Relaxed structures from a DFT study of the coincidence interface of Rh(111) with Si-terminated 3C-SiC(111)

They can include metastable forms and reference structures, such as a clean host or a free molecule. Learned potentials proposed many of the starting structures, and made any amorphous part.

A periodic cell (C36Rh83Si36), relaxed in r2SCAN with the first 30 atoms held:
155
Lattice="8.0618 4.6545 0 -8.0618 4.6545 0 0 0 25.4217" pbc="T T T"
Rh -3.143 2.311 0.921
Rh -0.435 2.327 0.921
Rh 2.232 2.311 0.921
Rh -7.177 4.665 0.921
Rh -1.803 4.665 0.921
Rh 3.572 4.665 0.921
Rh -3.122 6.982 0.921
Rh -0.456 6.966 0.921
Rh 2.253 6.982 0.921
Rh -4.481 4.653 0.99
Rh 0.894 4.653 0.99
Rh 6.268 4.653 0.99
Si -5.375 3.106 23.861
Si -0.001 3.106 23.861
Si 5.374 3.106 23.861
Si -2.694 4.651 23.861
Si 2.681 4.651 23.861
Si 8.055 4.651 23.861
Si -5.373 6.201 23.861
Si 0.002 6.201 23.861
Si 5.376 6.201 23.861
C -4.481 4.653 24.351
C 0.894 4.653 24.351
C 6.268 4.653 24.351
C 0.894 1.55 24.484
C -1.793 3.101 24.503
C 3.581 3.101 24.503
C -1.793 6.204 24.484
C 3.581 6.204 24.484
C 0.894 7.755 24.503
Rh 0.894 1.549 3.077
Rh -1.797 1.563 3.138
Rh -5.834 3.867 3.135
Rh -3.123 3.873 3.135
Rh -0.459 3.867 3.138
Rh 2.251 3.873 3.138
Rh 4.915 3.867 3.138
Rh -4.484 6.218 3.135
Rh -1.793 6.204 3.077
Rh 0.89 6.217 3.138
Rh 3.581 6.204 3.077
Rh -0.437 8.528 3.138
Rh -0.449 0.775 5.308
Rh -4.48 3.1 5.306
Rh -1.793 3.102 5.334
Rh 0.894 3.099 5.307
Rh 3.58 3.101 5.334
Rh -5.825 5.429 5.306
Rh -3.136 5.429 5.306
Rh -0.451 5.429 5.307
Rh 2.239 5.429 5.307
Rh 4.924 5.428 5.308
Rh -1.793 7.755 5.308
Rh 0.894 7.755 5.334
Rh -3.137 2.327 7.508
Rh -0.447 2.32 7.518
Rh 2.235 2.329 7.509
Rh -7.166 4.652 7.508
Rh -4.481 4.653 7.514
Rh -1.789 4.653 7.509
Rh 0.894 4.653 7.51
Rh 3.584 4.658 7.518
Rh 6.268 4.653 7.514
Rh -3.138 6.979 7.508
Rh -0.456 6.98 7.518
Rh 2.235 6.976 7.509
Rh -1.788 1.547 9.708
Rh 0.891 1.55 9.712
Rh -5.827 3.884 9.697
Rh -3.141 3.871 9.697
Rh -0.454 3.888 9.705
Rh 2.23 3.868 9.705
Rh 4.924 3.882 9.708
Rh -4.473 6.203 9.697
Rh -1.792 6.206 9.712
Rh 0.906 6.202 9.705
Rh 3.582 6.201 9.712
Rh -0.454 8.528 9.708
Rh -0.456 0.759 11.91
Rh -4.491 3.129 11.897
Rh -1.801 3.108 11.876
Rh 0.883 3.11 11.904
Rh 3.579 3.091 11.876
Rh -5.795 5.424 11.897
Rh -3.156 5.405 11.897
Rh -0.437 5.433 11.904
Rh 2.235 5.415 11.904
Rh 4.941 5.43 11.91
Rh -1.803 7.768 11.91
Rh 0.904 7.759 11.876
Rh 2.281 2.262 14.047
Rh -1.87 4.646 14.047
Rh 2.27 7.049 14.047
Rh -3.141 2.338 14.055
Rh -0.439 2.347 14.063
Rh -7.155 4.65 14.055
Rh 3.557 4.651 14.063
Rh -3.146 6.97 14.055
Rh -0.436 6.96 14.063
Rh 0.894 4.653 14.245
Rh 6.268 4.653 14.258
Si -2.72 1.601 16.278
Si 2.667 1.575 16.262
Si -0.031 3.051 16.286
Si -8.004 4.654 16.278
Si -2.658 4.656 16.262
Si 2.743 4.652 16.286
Si -0.03 6.254 16.286
Si -2.718 7.703 16.278
Si 2.673 7.727 16.262
C -4.481 4.653 16.838
C 0.894 4.653 16.819
C 6.268 4.653 16.815
C 0.897 1.55 16.974
C -1.797 3.106 16.971
C 3.579 3.096 16.971
C -1.794 6.201 16.974
C 3.579 6.206 16.974
C 0.9 7.756 16.971
Si 0.895 1.548 18.84
Si -1.797 3.102 18.839
Si 3.582 3.097 18.839
Si -4.481 4.653 18.779
Si 0.894 4.653 18.792
Si 6.268 4.653 18.79
Si -1.796 6.204 18.84
Si 3.582 6.206 18.84
Si 0.896 7.758 18.839
C -0.904 1.539 19.439
C -3.591 3.111 19.445
C 1.784 3.111 19.44
C -6.26 4.653 19.445
C -0.886 4.653 19.44
C 4.489 4.652 19.439
C -3.59 6.194 19.445
C 1.784 6.194 19.44
C -0.903 7.766 19.439
Si -0.903 1.541 21.337
Si -3.589 3.108 21.337
Si 1.785 3.108 21.337
Si -6.264 4.653 21.337
Si -0.89 4.653 21.337
Si 4.486 4.652 21.337
Si -3.589 6.197 21.337
Si 1.786 6.197 21.337
Si -0.902 7.764 21.337
C -2.696 1.562 21.954
C 2.679 1.563 21.953
C -0.01 3.089 21.952
C -8.05 4.652 21.954
C -2.675 4.652 21.953
C 2.7 4.652 21.952
C -0.008 6.217 21.952
C -2.697 7.744 21.954
C 2.677 7.743 21.953

A periodic cell (C36Rh83Si36), relaxed in r2SCAN with the first 30 atoms held:
155
Lattice="8.0618 4.6545 0 -8.0618 4.6545 0 0 0 25.4217" pbc="T T T"
Rh -3.145 2.311 0.921
Rh -0.437 2.327 0.921
Rh 2.23 2.311 0.921
Rh -7.179 4.665 0.921
Rh -1.805 4.665 0.921
Rh 3.57 4.665 0.921
Rh -3.124 6.982 0.921
Rh -0.458 6.966 0.921
Rh 2.251 6.982 0.921
Rh -4.483 4.653 0.99
Rh 0.892 4.653 0.99
Rh 6.266 4.653 0.99
Si -5.377 3.106 23.861
Si -0.003 3.106 23.861
Si 5.372 3.106 23.861
Si -2.696 4.651 23.861
Si 2.679 4.651 23.861
Si 8.053 4.651 23.861
Si -5.375 6.201 23.861
Si 0 6.201 23.861
Si 5.374 6.201 23.861
C -4.483 4.653 24.351
C 0.892 4.653 24.351
C 6.266 4.653 24.351
C 0.892 1.55 24.484
C -1.795 3.101 24.503
C 3.579 3.101 24.503
C -1.795 6.204 24.484
C 3.579 6.204 24.484
C 0.892 7.756 24.503
Rh -1.799 1.573 3.141
Rh 0.893 1.559 3.078
Rh -5.836 3.877 3.141
Rh -3.124 3.884 3.143
Rh -0.461 3.878 3.143
Rh 2.25 3.884 3.141
Rh 4.913 3.877 3.142
Rh -4.485 6.227 3.14
Rh -1.795 6.214 3.079
Rh 0.889 6.228 3.142
Rh 3.579 6.214 3.08
Rh -0.438 8.538 3.143
Rh -0.452 0.794 5.314
Rh -4.482 3.121 5.314
Rh -1.793 3.121 5.344
Rh 0.894 3.12 5.314
Rh 3.579 3.121 5.342
Rh -3.137 5.449 5.315
Rh -0.452 5.448 5.315
Rh 4.921 5.448 5.314
Rh -5.827 5.45 5.313
Rh 2.237 5.451 5.317
Rh -1.796 7.774 5.315
Rh 0.892 7.777 5.343
Rh -3.141 2.357 7.515
Rh -0.451 2.351 7.519
Rh 2.234 2.357 7.527
Rh -7.169 4.686 7.517
Rh -4.482 4.684 7.523
Rh -1.789 4.681 7.529
Rh 0.893 4.682 7.524
Rh 3.58 4.686 7.523
Rh 6.262 4.68 7.529
Rh -3.141 7.005 7.52
Rh -0.456 7.009 7.521
Rh 2.233 7.012 7.528
Rh -1.786 1.588 9.71
Rh 0.896 1.586 9.738
Rh -5.831 3.927 9.713
Rh -3.149 3.91 9.712
Rh -0.446 3.916 9.725
Rh 2.226 3.904 9.721
Rh 4.917 3.918 9.718
Rh -4.482 6.239 9.728
Rh -1.797 6.242 9.733
Rh 0.898 6.236 9.718
Rh 3.58 6.236 9.726
Rh -0.455 8.566 9.711
Rh -0.459 0.811 11.912
Rh 3.546 3.14 11.912
Rh -4.502 3.161 11.901
Rh -1.807 3.158 11.867
Rh -3.165 5.464 11.921
Rh -0.44 5.466 11.924
Rh 2.22 5.457 11.916
Rh 4.943 5.475 11.908
Rh -1.808 7.815 11.905
Rh 0.891 7.802 11.869
Rh 0.911 3.142 11.962
Rh -5.794 5.497 11.981
Rh -0.46 2.396 14.038
Rh -7.211 4.708 14.045
Rh 3.545 4.71 14.037
Rh -3.15 7.059 14.046
Rh -3.144 2.368 14.078
Rh -1.851 4.693 14.067
Rh -0.451 7.028 14.087
Rh 2.236 7.07 14.062
Rh 0.893 4.69 14.242
Rh 6.252 4.708 14.238
Rh -4.591 4.871 14.363
Si -2.701 1.584 16.273
Si -0.013 3.053 16.255
Si -7.999 4.628 16.261
Si -2.605 4.631 16.29
Si 2.748 4.642 16.254
Si -5.342 6.161 16.256
Si -0.019 6.249 16.274
Si -2.689 7.697 16.26
Si 2.679 7.681 16.284
C 0.906 4.647 16.809
C 6.285 4.638 16.826
C 0.937 1.54 16.907
C 3.581 3.064 16.911
C -4.438 4.596 16.856
C -1.765 3.079 16.976
C -1.78 6.194 16.977
C 3.598 6.175 16.974
C 0.911 7.746 16.978
Si 0.917 1.54 18.806
Si -1.776 3.087 18.839
Si 3.588 3.081 18.808
Si -4.462 4.632 18.801
Si 0.905 4.646 18.78
Si 6.282 4.64 18.785
Si -1.781 6.195 18.84
Si 3.594 6.187 18.837
Si 0.906 7.745 18.84
C -0.881 1.525 19.425
C -3.574 3.092 19.444
C 1.795 3.101 19.42
C -6.247 4.645 19.432
C -0.873 4.643 19.437
C 4.498 4.631 19.425
C -3.581 6.183 19.433
C 1.795 6.183 19.438
C -0.892 7.756 19.442
Si -0.89 1.534 21.329
Si -3.581 3.098 21.338
Si 1.792 3.101 21.327
Si -6.258 4.648 21.333
Si -0.882 4.647 21.335
Si 4.49 4.64 21.329
Si -3.584 6.191 21.334
Si 1.792 6.189 21.335
Si -0.896 7.757 21.337
C -2.687 1.551 21.944
C 2.684 1.557 21.947
C -0.003 3.083 21.947
C -2.67 4.646 21.949
C 2.705 4.644 21.947
C 2.683 7.738 21.949
C -8.043 4.646 21.95
C -0.003 6.211 21.951
C -2.692 7.737 21.95

A periodic cell (C36Rh83Si36), relaxed in r2SCAN with the first 30 atoms held:
155
Lattice="8.0618 4.6545 0 -8.0618 4.6545 0 0 0 25.4217" pbc="T T T"
Rh -3.142 2.311 0.921
Rh -0.434 2.327 0.921
Rh 2.232 2.311 0.921
Rh -7.177 4.665 0.921
Rh -1.802 4.665 0.921
Rh 3.572 4.665 0.921
Rh -3.121 6.982 0.921
Rh -0.455 6.965 0.921
Rh 2.253 6.982 0.921
Rh -4.48 4.652 0.99
Rh 0.895 4.652 0.99
Rh 6.269 4.652 0.99
Si -5.375 3.106 23.861
Si 0 3.106 23.861
Si 5.374 3.106 23.861
Si -2.693 4.651 23.861
Si 2.681 4.651 23.861
Si 8.056 4.651 23.861
Si -5.372 6.201 23.861
Si 0.003 6.201 23.861
Si 5.377 6.201 23.861
C -4.48 4.652 24.351
C 0.895 4.652 24.351
C 6.269 4.652 24.351
C 0.895 1.549 24.484
C -1.793 3.101 24.503
C 3.582 3.101 24.503
C -1.793 6.204 24.484
C 3.582 6.204 24.484
C 0.895 7.755 24.503
Rh 0.896 1.549 3.08
Rh -1.796 1.563 3.142
Rh -5.832 3.866 3.142
Rh -3.122 3.873 3.142
Rh -0.459 3.866 3.142
Rh 2.251 3.873 3.143
Rh 4.916 3.868 3.143
Rh -4.483 6.217 3.143
Rh -1.793 6.205 3.08
Rh 0.89 6.217 3.142
Rh 3.581 6.203 3.08
Rh -0.436 8.529 3.142
Rh -0.448 0.775 5.311
Rh -4.479 3.099 5.311
Rh -1.793 3.101 5.347
Rh 0.895 3.098 5.312
Rh 3.582 3.101 5.34
Rh -5.819 5.425 5.324
Rh -3.134 5.43 5.312
Rh -0.451 5.428 5.311
Rh 2.233 5.426 5.324
Rh 4.923 5.429 5.312
Rh -1.792 7.761 5.324
Rh 0.895 7.755 5.34
Rh -3.135 2.329 7.523
Rh -0.453 2.325 7.523
Rh 2.234 2.329 7.521
Rh -4.476 4.65 7.527
Rh -1.791 4.649 7.523
Rh -7.168 4.654 7.521
Rh 0.89 4.65 7.527
Rh 3.587 4.655 7.521
Rh 6.269 4.657 7.527
Rh -3.137 6.974 7.521
Rh -0.45 6.978 7.521
Rh 2.24 6.979 7.521
Rh -1.785 1.574 9.745
Rh 0.886 1.556 9.731
Rh -5.821 3.889 9.713
Rh -3.119 3.858 9.745
Rh -0.474 3.871 9.745
Rh 2.229 3.872 9.714
Rh 4.926 3.887 9.714
Rh -4.471 6.198 9.714
Rh -1.794 6.193 9.731
Rh 0.903 6.196 9.713
Rh 3.592 6.208 9.731
Rh -0.461 8.528 9.713
Rh -0.462 0.781 11.895
Rh -4.467 3.109 11.895
Rh 0.844 3.112 11.904
Rh 3.582 3.101 11.868
Rh -5.801 5.427 11.902
Rh -3.12 5.379 11.904
Rh -0.448 5.413 11.895
Rh 2.226 5.409 11.902
Rh 4.96 5.467 11.904
Rh -1.803 7.775 11.902
Rh 0.895 7.755 11.87
Rh -3.056 2.341 14.003
Rh -0.503 2.387 14.003
Rh -1.819 4.575 14.003
Rh 2.251 2.306 14.056
Rh -7.177 4.648 14.059
Rh 3.558 4.651 14.056
Rh -3.126 7.001 14.056
Rh -0.44 6.974 14.059
Rh 2.239 6.99 14.059
Rh 0.886 4.642 14.213
Rh -4.467 4.65 14.213
Rh 6.264 4.665 14.213
Si -2.722 1.591 16.247
Si -0.02 3.051 16.247
Si -2.636 4.661 16.247
Si 2.66 1.595 16.269
Si -8.009 4.648 16.27
Si 2.739 4.653 16.269
Si -0.024 6.253 16.27
Si -2.715 7.71 16.269
Si 2.655 7.711 16.27
C -4.48 4.653 16.815
C 0.895 4.652 16.815
C 6.268 4.652 16.815
C -1.793 3.101 16.943
C 0.892 1.551 16.958
C 3.582 3.101 16.967
C -1.793 6.201 16.958
C 3.584 6.205 16.958
C 0.895 7.755 16.974
Si 0.894 1.551 18.828
Si -1.793 3.101 18.82
Si 3.582 3.101 18.834
Si -4.479 4.653 18.783
Si 0.895 4.652 18.783
Si 6.269 4.653 18.783
Si -1.794 6.202 18.828
Si 3.584 6.204 18.828
Si 0.895 7.755 18.838
C -0.904 1.54 19.431
C -3.589 3.111 19.431
C 1.784 3.111 19.435
C -6.26 4.654 19.434
C -0.886 4.651 19.431
C 4.489 4.653 19.435
C -3.59 6.194 19.435
C 1.786 6.193 19.434
C -0.905 7.765 19.434
Si -0.902 1.543 21.331
Si -3.588 3.108 21.331
Si 1.786 3.108 21.333
Si -6.263 4.654 21.333
Si -0.889 4.652 21.331
Si 4.486 4.653 21.333
Si -3.588 6.196 21.333
Si 1.787 6.196 21.333
Si -0.902 7.762 21.333
C -2.695 1.562 21.949
C 2.68 1.563 21.95
C -0.009 3.089 21.949
C -8.049 4.652 21.948
C -2.674 4.651 21.949
C 2.7 4.651 21.95
C -0.008 6.216 21.948
C -2.697 7.743 21.95
C 2.679 7.744 21.948

A periodic cell (C36Rh85Si36), relaxed in r2SCAN with the first 30 atoms held:
157
Lattice="8.0618 4.6545 0 -8.0618 4.6545 0 0 0 25.4217" pbc="T T T"
Rh -3.145 2.311 0.921
Rh -0.437 2.327 0.921
Rh 2.23 2.311 0.921
Rh -7.179 4.665 0.921
Rh -1.805 4.665 0.921
Rh 3.57 4.665 0.921
Rh -3.124 6.982 0.921
Rh -0.458 6.966 0.921
Rh 2.251 6.982 0.921
Rh -4.483 4.653 0.99
Rh 0.892 4.653 0.99
Rh 6.266 4.653 0.99
Si -5.377 3.106 23.861
Si -0.003 3.106 23.861
Si 5.372 3.106 23.861
Si -2.696 4.651 23.861
Si 2.679 4.651 23.861
Si 8.053 4.651 23.861
Si -5.375 6.201 23.861
Si 0 6.201 23.861
Si 5.374 6.201 23.861
C -4.483 4.653 24.351
C 0.892 4.653 24.351
C 6.266 4.653 24.351
C 0.892 1.55 24.484
C -1.795 3.101 24.503
C 3.579 3.101 24.503
C -1.795 6.204 24.484
C 3.579 6.204 24.484
C 0.892 7.756 24.503
Rh -1.786 1.541 3.123
Rh 0.904 1.529 3.064
Rh -5.823 3.846 3.122
Rh -0.449 3.844 3.119
Rh 4.925 3.846 3.122
Rh -3.111 3.852 3.119
Rh 2.262 3.852 3.118
Rh -4.473 6.198 3.122
Rh -1.783 6.184 3.066
Rh 0.901 6.197 3.122
Rh 3.591 6.184 3.063
Rh -0.426 8.506 3.12
Rh -0.426 0.732 5.281
Rh -4.457 3.062 5.278
Rh -1.769 3.057 5.303
Rh 0.918 3.058 5.277
Rh 3.605 3.061 5.305
Rh -5.8 5.389 5.281
Rh -3.113 5.388 5.279
Rh -0.428 5.387 5.277
Rh 2.26 5.389 5.278
Rh 4.944 5.389 5.281
Rh -1.77 7.713 5.282
Rh 0.917 7.714 5.304
Rh -3.107 2.268 7.471
Rh -0.413 2.257 7.468
Rh 2.276 2.27 7.472
Rh -7.128 4.597 7.469
Rh -4.441 4.597 7.475
Rh -1.759 4.589 7.464
Rh 0.929 4.589 7.466
Rh 3.614 4.594 7.473
Rh 6.3 4.593 7.472
Rh -3.103 6.916 7.475
Rh -0.418 6.92 7.47
Rh 2.271 6.923 7.466
Rh -1.743 1.475 9.645
Rh -5.777 3.81 9.648
Rh -0.404 3.787 9.627
Rh 4.965 3.805 9.648
Rh 0.944 6.121 9.63
Rh -0.402 8.448 9.634
Rh 0.951 1.478 9.665
Rh -3.101 3.798 9.66
Rh 2.289 3.794 9.661
Rh -4.432 6.121 9.672
Rh -1.755 6.11 9.654
Rh 3.61 6.138 9.658
Rh -0.378 0.688 11.803
Rh -1.731 3.004 11.827
Rh 0.951 3.008 11.85
Rh -0.391 5.285 11.777
Rh 2.289 5.316 11.847
Rh 4.952 5.352 11.79
Rh -1.733 7.657 11.781
Rh 0.963 7.656 11.787
Rh -4.427 3.026 11.859
Rh 3.65 3.004 11.854
Rh -5.767 5.326 11.875
Rh -3.096 5.325 11.872
Rh 6.312 4.62 13.837
Rh -0.267 6.735 13.851
Rh -3.063 2.222 14.015
Rh 2.327 2.202 14.038
Rh -7.132 4.503 14.043
Rh -1.724 4.549 14.05
Rh -0.381 2.227 14.143
Rh 0.99 4.514 14.1
Rh 3.672 4.563 14.144
Rh -2.996 6.888 14.064
Rh 2.326 6.9 14.054
Rh -4.398 4.55 14.182
Rh -0.99 7.895 15.848
Si -0.218 0.686 15.982
Si 4.873 3.63 16.001
Si 2.606 1.677 16.307
Si -2.827 1.78 16.307
Si -0.078 3.152 16.307
Si 2.67 4.74 16.297
Si -2.669 4.781 16.256
Si 2.562 7.8 16.265
Si 0.093 6.037 16.391
C -4.535 4.741 16.823
C 6.121 4.899 16.939
C 0.871 1.661 17.05
C -1.851 3.232 17.005
C 0.936 4.571 16.96
C -1.664 6.16 17.007
C 3.49 6.314 17.005
C 0.863 7.619 17.006
C 3.481 3.173 17.054
Si -4.509 4.697 18.794
Si 6.22 4.73 18.823
Si -1.8 6.261 18.844
Si 0.842 7.786 18.843
Si 0.858 1.585 18.887
Si 3.56 3.147 18.89
Si -1.826 3.168 18.868
Si 0.884 4.663 18.883
Si 3.534 6.261 18.868
C -6.291 4.678 19.445
C -3.603 6.231 19.445
C -0.935 1.6 19.477
C 1.77 3.126 19.506
C -3.623 3.159 19.46
C -0.906 4.697 19.484
C 4.446 4.707 19.477
C 1.75 6.23 19.484
C -0.943 7.827 19.453
Si -3.608 3.135 21.349
Si -6.281 4.67 21.341
Si -3.6 6.217 21.342
Si -0.922 7.792 21.343
Si -0.92 1.574 21.356
Si 1.773 3.122 21.374
Si -0.906 4.679 21.362
Si 4.462 4.682 21.356
Si 1.767 6.221 21.362
C -0.003 0.021 21.958
C -2.713 1.587 21.966
C 2.67 1.573 21.964
C -0.023 3.111 21.974
C 5.348 3.112 21.959
C -2.69 4.672 21.964
C 2.682 4.672 21.973
C -0.027 6.244 21.967
C 2.662 7.764 21.964

A periodic cell (C36Rh85Si36), relaxed in r2SCAN with the first 30 atoms held:
157
Lattice="8.0618 4.6545 0 -8.0618 4.6545 0 0 0 25.4217" pbc="T T T"
Rh -3.145 2.311 0.921
Rh -0.437 2.327 0.921
Rh 2.23 2.311 0.921
Rh -7.179 4.665 0.921
Rh -1.805 4.665 0.921
Rh 3.57 4.665 0.921
Rh -3.124 6.982 0.921
Rh -0.458 6.966 0.921
Rh 2.251 6.982 0.921
Rh -4.483 4.653 0.99
Rh 0.892 4.653 0.99
Rh 6.266 4.653 0.99
Si -5.377 3.106 23.861
Si -0.003 3.106 23.861
Si 5.372 3.106 23.861
Si -2.696 4.651 23.861
Si 2.679 4.651 23.861
Si 8.053 4.651 23.861
Si -5.375 6.201 23.861
Si 0 6.201 23.861
Si 5.374 6.201 23.861
C -4.483 4.653 24.351
C 0.892 4.653 24.351
C 6.266 4.653 24.351
C 0.892 1.55 24.484
C -1.795 3.101 24.503
C 3.579 3.101 24.503
C -1.795 6.204 24.484
C 3.579 6.204 24.484
C 0.892 7.756 24.503
Rh 0.891 1.543 3.057
Rh -1.799 1.562 3.108
Rh -5.839 3.86 3.11
Rh -3.129 3.872 3.11
Rh -0.467 3.863 3.112
Rh 2.245 3.869 3.112
Rh 4.911 3.862 3.111
Rh -4.488 6.212 3.118
Rh -1.802 6.2 3.059
Rh 0.883 6.206 3.108
Rh 3.578 6.2 3.06
Rh -0.442 8.519 3.114
Rh -0.457 0.762 5.256
Rh -4.482 3.097 5.269
Rh -1.807 3.096 5.289
Rh 0.886 3.092 5.262
Rh 3.572 3.095 5.28
Rh -5.831 5.412 5.261
Rh -3.143 5.419 5.277
Rh -0.458 5.416 5.272
Rh 2.234 5.422 5.265
Rh 4.924 5.424 5.259
Rh -1.806 7.742 5.273
Rh 0.886 7.725 5.271
Rh -0.484 2.322 7.41
Rh 2.226 2.306 7.439
Rh -7.166 4.588 7.397
Rh 3.598 4.652 7.422
Rh -3.154 2.319 7.462
Rh -4.49 4.639 7.49
Rh -1.811 4.639 7.462
Rh 0.876 4.644 7.452
Rh 6.259 4.64 7.464
Rh -3.166 6.971 7.46
Rh -0.475 6.966 7.452
Rh 2.234 6.964 7.452
Rh 0.758 1.402 9.421
Rh 2.282 3.951 9.522
Rh -1.862 6.191 9.599
Rh 0.902 6.199 9.605
Rh 3.586 6.195 9.65
Rh -1.814 1.538 9.655
Rh -0.434 3.843 9.69
Rh -5.834 3.89 9.686
Rh -3.152 3.852 9.67
Rh 4.929 3.872 9.657
Rh -4.515 6.192 9.691
Rh -0.475 8.48 9.661
Rh 1.433 2.553 11.357
Rh -0.54 5.707 11.656
Rh -1.861 3.024 11.84
Rh 2.251 5.371 11.821
Rh 0.917 7.755 11.844
Rh -0.427 0.779 11.864
Rh -4.463 3.004 11.865
Rh 3.743 3.125 11.892
Rh -3.113 5.382 11.878
Rh 4.949 5.411 11.903
Rh -1.783 7.826 11.946
Rh -5.658 5.163 12.157
Rh 0.333 3.901 12.769
Rh 3.499 4.627 14.048
Rh -0.464 6.908 14.046
Rh -3.178 2.273 14.092
Rh 2.176 2.304 14.057
Rh -7.269 4.595 14.1
Rh -1.84 4.616 14.099
Rh -3.155 6.929 14.099
Rh 2.209 6.946 14.054
Rh -0.552 2.196 14.326
Rh 6.202 4.596 14.253
Rh -4.559 4.637 14.488
Rh 0.898 4.678 14.903
Si -2.699 1.62 16.316
Si 2.659 1.617 16.307
Si -8.008 4.684 16.328
Si -2.616 4.67 16.329
Si -2.709 7.721 16.299
Si 2.655 7.708 16.3
Si 2.759 4.667 16.399
Si -0.034 6.286 16.396
Si -0.022 3.066 16.467
C -4.469 4.663 16.862
C 6.273 4.669 16.869
C 3.596 3.106 17.012
C 0.904 4.678 17.049
C -1.797 6.227 17.027
C 3.595 6.226 17.017
C 0.903 7.784 17.021
C 0.918 1.552 17.05
C -1.805 3.122 17.053
Si -4.476 4.659 18.816
Si 6.27 4.663 18.822
Si 0.908 1.558 18.901
Si -1.796 3.116 18.904
Si 3.586 3.107 18.879
Si 0.904 4.675 18.89
Si -1.791 6.215 18.886
Si 3.586 6.22 18.882
Si 0.903 7.77 18.884
C -0.899 1.548 19.476
C -3.592 3.124 19.48
C 1.794 3.119 19.496
C -6.248 4.66 19.479
C -0.887 4.667 19.498
C 4.491 4.662 19.468
C -3.59 6.199 19.47
C 1.796 6.217 19.498
C -0.899 7.778 19.471
Si -0.9 1.547 21.36
Si -3.591 3.116 21.364
Si 1.791 3.112 21.37
Si -6.257 4.658 21.363
Si -0.892 4.661 21.371
Si 4.487 4.659 21.355
Si -3.589 6.2 21.358
Si 1.791 6.21 21.371
Si -0.9 7.77 21.357
C -2.695 1.568 21.965
C 2.682 1.566 21.971
C -0.009 3.094 21.969
C -8.046 4.657 21.965
C -2.676 4.658 21.971
C 2.703 4.659 21.97
C -0.007 6.225 21.97
C -2.696 7.748 21.962
C 2.681 7.752 21.975
